Relaxed structures: P4mm PbTiO3(100) on Fm-3m CaS(100)

1 cell of PbTiO3(100) on 1 of CaS(100), with [001] along [011]; the film is strained by +3.2% and −2.8% in the plane and −0.2% along its normal. The learned potential PET-MAD placed the film on the substrate, for up to three pairs of terminations. DFT then relaxed up to 6 Å on each side of the interface, with the rest of the substrate held and the rest of the film rigid, and the same atoms of each slab alone.

The strained slab of P4mm PbTiO3(100) alone (15 O, 5 Pb and 5 Ti atoms), relaxed in r2SCAN+rVV10:
25
Lattice="4.0193 0 0 0 4.0193 0 0 0 30.72" pbc="T T F"
O 0.103 1.943 6.662
O 2.094 3.933 6.662
Ti 1.92 2.115 6.785
Pb 3.886 0.146 8.431
O 2.103 1.935 8.584
O 0.082 1.947 10.537
O 2.09 3.956 10.54
Ti 1.894 2.137 10.568
Pb 3.807 0.199 12.468
O 2.136 1.916 12.471
O 0.087 1.897 14.414
Ti 1.905 2.13 14.411
O 2.113 3.951 14.415
Pb 3.807 0.199 16.356
O 2.136 1.916 16.358
O 0.087 1.897 18.302
Ti 1.905 2.13 18.299
O 2.113 3.951 18.302
Pb 3.815 0.226 20.193
O 2.134 1.901 20.225
O 0.074 1.878 22.205
Ti 1.914 2.121 22.23
O 2.151 3.96 22.206
Pb 3.718 0.313 24.006
O 2.133 1.903 24.065

The interface (7 Ca, 15 O, 5 Pb, 7 S and 5 Ti atoms), relaxed in r2SCAN+rVV10:
39
Lattice="4.0193 0 0 0 4.0193 0 0 0 50.4" pbc="T T F"
S 2.013 2.008 6.662
Ca 0.003 4.017 6.743
Ca 2.012 2.009 9.502
S 0.001 4.019 9.536
Ca 0 0 12.359
S 2.01 2.01 12.359
S 0 0 15.201
Ca 2.01 2.01 15.201
Ca 0 0 18.043
S 2.01 2.01 18.043
Ca 2.009 2.012 20.85
S 0 0.002 20.903
S 2.015 2.008 23.643
Ca 0.013 4.011 23.838
O 0.162 3.868 26.26
Pb 1.893 2.13 26.479
Ti 3.964 0.062 28.186
O 0.107 1.907 28.238
O 2.122 3.92 28.239
Pb 1.854 2.174 30.2
O 0.154 3.876 30.168
Ti 3.949 0.078 32.093
O 0.138 1.899 32.096
O 2.131 3.863 32.096
Pb 1.832 2.166 34.037
O 0.161 3.883 34.04
Ti 3.949 0.078 35.98
O 0.138 1.899 35.983
O 2.131 3.863 35.983
Pb 1.832 2.166 37.925
O 0.161 3.883 37.927
Ti 3.941 0.08 39.831
O 0.125 1.901 39.851
O 2.132 3.906 39.853
O 0.131 3.9 41.807
Pb 1.896 2.122 41.956
Ti 3.957 0.069 43.61
O 0.113 1.886 43.742
O 2.146 3.918 43.742

The strained slab of P4mm PbTiO3(100) alone (15 O, 5 Pb and 5 Ti atoms), relaxed in r2SCAN+rVV10:
25
Lattice="4.0193 0 0 0 4.0193 0 0 0 30.72" pbc="T T F"
Pb 1.729 2.265 6.712
O 0.165 3.877 6.653
Ti 3.954 0.065 8.488
O 0.177 1.91 8.512
O 2.12 3.846 8.515
Pb 1.838 2.192 10.525
O 0.161 3.871 10.495
Ti 3.95 0.079 12.417
O 0.139 1.9 12.421
O 2.133 3.865 12.42
Pb 1.834 2.167 14.362
O 0.162 3.885 14.364
Ti 3.95 0.079 16.305
O 0.139 1.9 16.308
O 2.133 3.865 16.308
Pb 1.834 2.167 18.249
O 0.162 3.885 18.252
Ti 3.942 0.082 20.155
O 0.126 1.902 20.176
O 2.133 3.908 20.178
O 0.132 3.901 22.131
Pb 1.897 2.123 22.281
Ti 3.958 0.07 23.934
O 0.114 1.887 24.067
O 2.147 3.92 24.066
